Relaxed point defects in Y2Ru3Ge5 (P4/mnc)

Each is one defect in a periodic cell, named by the atoms that it adds and removes. Nearby atoms may have rearranged, and its site needn't be the most stable one. Unless it was free, the lattice is the bulk crystal's, which may come from another functional.

One Y vacancy (Ge40Ru24Y15), relaxed in r2SCAN:
79
Lattice="0 0 11.5063 0 -10.9579 -5.7532 10.9579 0 5.7532" pbc="T T T"
Ge 0.023 -10.881 -4.324
Ge 0.36 -7.529 -2.985
Ru 1.563 -9.654 -2.748
Ge 3.643 -8.973 -1.542
Ru 0.012 -5.519 -1.441
Y 8.418 -10.108 0
Ge 5.818 -9.011 0
Y 0.758 -8.37 0
Ru 4.149 -7.071 0
Ge 1.995 -5.848 0
Ru 3.927 -4.163 0
Ge 1.869 -3.506 1.336
Ru 0.012 -5.519 1.441
Ge 3.643 -8.973 1.542
Ge 5.497 -5.485 1.463
Ge 8.97 -7.324 1.614
Ru 1.563 -9.654 2.748
Ge 7.45 -10.647 2.881
Ru 9.596 -9.423 2.936
Y 6.281 -8.067 2.899
Y 2.877 -6.234 2.884
Y 8.069 -4.652 2.886
Y 4.684 -2.9 2.877
Ru 1.348 -1.605 2.892
Ge 3.478 -0.36 2.892
Ge 0.36 -7.529 2.985
Ge 3.576 -8.974 4.193
Ge 8.986 -7.319 4.215
Ge 0.023 -10.881 4.324
Ge 5.474 -5.477 4.298
Ru 5.478 -0.025 4.316
Ge 1.859 -3.593 4.435
Ge 7.475 -1.844 4.441
Y 8.335 -10.135 5.753
Ge 5.766 -8.995 5.753
Ru 4.105 -7.075 5.753
Ru 7.053 -6.868 5.753
Ge 1.822 -6.21 5.753
Ge 8.995 -5.147 5.753
Ru 3.932 -4.148 5.753
Ru 6.844 -3.931 5.753
Y 10.195 -2.55 5.753
Ge 5.128 -2.014 5.753
Y 2.572 -0.793 5.753
Ge 1.859 -3.593 7.071
Ge 7.475 -1.844 7.065
Ge 5.474 -5.477 7.209
Ru 5.478 -0.025 7.191
Ge 3.576 -8.974 7.314
Ge 8.986 -7.319 7.292
Ge 7.45 -10.647 8.625
Ru 9.596 -9.423 8.57
Y 6.281 -8.067 8.607
Y 2.877 -6.234 8.622
Y 8.069 -4.652 8.62
Ge 10.639 -3.517 8.617
Y 4.684 -2.9 8.629
Ru 1.348 -1.605 8.614
Ru 9.38 -1.389 8.624
Ge 3.478 -0.36 8.614
Ge 8.97 -7.324 9.892
Ge 5.497 -5.485 10.044
Ru 10.947 -5.486 10.053
Ru 5.45 -0.026 10.067
Ge 10.935 -0.042 10.127
Ge 1.869 -3.506 10.17
Ge 7.464 -1.855 10.192
Ru 7.095 -6.901 11.506
Ge 8.986 -5.184 11.506
Ru 6.836 -3.943 11.506
Y 10.164 -2.615 11.506
Ge 5.112 -2.004 11.506
Y 2.561 -0.7 11.506
Ge 7.464 -1.855 12.821
Ru 5.45 -0.026 12.945
Ge 10.935 -0.042 12.886
Ru 10.947 -5.486 12.96
Ge 10.639 -3.517 14.396
Ru 9.38 -1.389 14.389

One Ru vacancy (Ge40Ru23Y16), relaxed in r2SCAN:
79
Lattice="0 0 11.5063 0 -10.9579 -5.7532 10.9579 0 5.7532" pbc="T T T"
Ru 1.555 -9.577 -2.923
Ge 0.291 -7.453 -2.871
Ge 0.009 -10.953 -1.448
Ge 3.463 -9.12 -1.318
Y 8.358 -10.206 0
Ge 5.806 -8.983 0
Y 0.777 -8.386 0
Ru 4.126 -7.051 0
Ge 1.976 -5.826 0
Ru 3.917 -4.154 0
Ge 3.463 -9.12 1.318
Ge 9.086 -7.466 1.316
Ge 1.855 -3.476 1.313
Ge 0.009 -10.953 1.448
Ge 5.476 -5.485 1.476
Ru 9.581 -9.394 2.847
Y 2.867 -6.275 2.832
Ge 3.505 -0.288 2.83
Ge 7.453 -10.638 2.861
Ru 1.555 -9.577 2.923
Y 6.235 -8.083 2.882
Ge 0.291 -7.453 2.871
Y 8.051 -4.712 2.894
Y 4.682 -2.897 2.899
Ru 1.373 -1.566 2.865
Ge 5.427 -5.556 4.334
Ru 10.949 -5.478 4.321
Ru 5.461 -0.022 4.321
Ge 3.546 -8.856 4.368
Ge 9.088 -7.494 4.429
Ge 1.827 -3.495 4.439
Ge 7.443 -1.884 4.425
Y 8.402 -10.183 5.753
Ge 5.812 -9.026 5.753
Y 0.74 -8.381 5.753
Ru 6.995 -6.868 5.753
Ge 2.006 -5.869 5.753
Ge 8.955 -5.148 5.753
Ru 3.88 -4.21 5.753
Ru 6.79 -3.957 5.753
Y 10.176 -2.584 5.753
Ge 5.106 -2.022 5.753
Y 2.572 -0.784 5.753
Ge 3.546 -8.856 7.139
Ge 9.088 -7.494 7.077
Ge 1.827 -3.495 7.068
Ge 7.443 -1.884 7.081
Ge 5.427 -5.556 7.172
Ru 10.949 -5.478 7.186
Ru 5.461 -0.022 7.185
Ge 10.955 -0.008 7.159
Ge 7.453 -10.638 8.645
Y 6.235 -8.083 8.624
Y 8.051 -4.712 8.612
Ge 10.628 -3.502 8.622
Y 4.682 -2.897 8.607
Ru 1.373 -1.566 8.642
Ru 9.38 -1.374 8.626
Ru 9.581 -9.394 8.659
Y 2.867 -6.275 8.674
Ge 3.505 -0.288 8.676
Ge 5.476 -5.485 10.03
Ru 10.954 -5.463 10.074
Ru 5.518 -0.046 10.072
Ge 9.086 -7.466 10.191
Ge 1.855 -3.476 10.193
Ge 7.456 -1.862 10.174
Ru 7.02 -6.825 11.506
Ge 8.963 -5.132 11.506
Ru 6.821 -3.922 11.506
Y 10.175 -2.574 11.506
Ge 5.113 -2.01 11.506
Y 2.597 -0.7 11.506
Ge 7.456 -1.862 12.838
Ru 10.954 -5.463 12.939
Ru 5.518 -0.046 12.941
Ge 10.628 -3.502 14.39
Ru 9.38 -1.374 14.387
Ge 10.955 -0.008 15.853

One Ge vacancy (Ge39Ru24Y16), relaxed in r2SCAN:
79
Lattice="0 0 11.5063 0 -10.9579 -5.7532 10.9579 0 5.7532" pbc="T T T"
Ru 1.55 -9.639 -2.866
Ge 0.33 -7.52 -2.845
Ge 3.616 -8.983 -1.545
Ru 0.04 -5.49 -1.459
Y 8.36 -10.176 -0.01
Ge 5.789 -9.002 0.002
Y 0.781 -8.372 0.043
Ru 4.106 -7.062 -0.003
Ge 1.985 -5.816 0.005
Ru 3.895 -4.131 0.01
Ge 10.954 -10.957 1.412
Ge 8.996 -7.441 1.438
Ru 0.009 -5.47 1.438
Ge 1.916 -3.563 1.438
Ge 5.48 -5.482 1.464
Ge 3.614 -8.977 1.558
Ru 9.565 -9.408 2.849
Ge 7.435 -10.648 2.874
Ru 1.547 -9.598 2.894
Y 6.261 -8.077 2.886
Ge 0.328 -7.446 2.903
Y 2.885 -6.255 2.935
Y 8.132 -4.607 2.883
Y 4.749 -2.886 2.871
Ru 1.348 -1.584 2.867
Ge 3.492 -0.359 2.872
Ge 3.617 -8.978 4.212
Ge 5.5 -5.488 4.279
Ru 5.466 -0.017 4.313
Ge 9.079 -7.466 4.407
Ge 1.934 -3.519 4.384
Ge 7.459 -1.862 4.418
Ru 3.929 -4.149 5.626
Ge 5.799 -8.976 5.749
Y 0.872 -8.305 5.747
Ru 7.032 -6.834 5.741
Ge 8.991 -5.151 5.727
Ru 6.838 -3.931 5.735
Y 10.182 -2.594 5.694
Ge 5.103 -2.011 5.749
Y 2.601 -0.711 5.744
Y 8.378 -10.172 5.77
Ru 4.082 -7.05 5.752
Ge 1.93 -5.612 5.908
Ge 7.459 -1.865 7.071
Ge 9.033 -7.403 7.191
Ge 5.435 -5.452 7.195
Ge 0.027 -0.044 7.188
Ru 5.455 -0.024 7.191
Ge 3.618 -8.977 7.297
Ge 7.46 -10.638 8.634
Ru 9.603 -9.405 8.642
Y 6.265 -8.059 8.613
Y 2.887 -6.262 8.639
Y 8.065 -4.698 8.587
Ge 10.621 -3.494 8.625
Y 4.767 -2.878 8.639
Ru 9.375 -1.373 8.632
Ge 3.468 -0.376 8.634
Ru 1.33 -1.55 8.757
Ge 8.97 -7.358 9.976
Ge 5.472 -5.48 10.049
Ge 1.96 -3.545 9.999
Ge 10.949 -10.937 10.104
Ru 10.947 -5.438 10.088
Ru 5.462 -0.013 10.069
Ge 10.957 -0.007 10.087
Ge 7.454 -1.863 10.175
Ru 7.029 -6.872 11.534
Ge 8.916 -5.149 11.475
Ru 6.798 -3.929 11.496
Y 10.174 -2.592 11.497
Ge 5.12 -1.987 11.511
Y 2.593 -0.73 11.512
Ge 7.46 -1.861 12.839
Ru 10.77 -5.667 12.945
Ru 5.473 -0.006 12.945
Ge 10.825 -3.549 14.228
Ru 9.387 -1.397 14.384
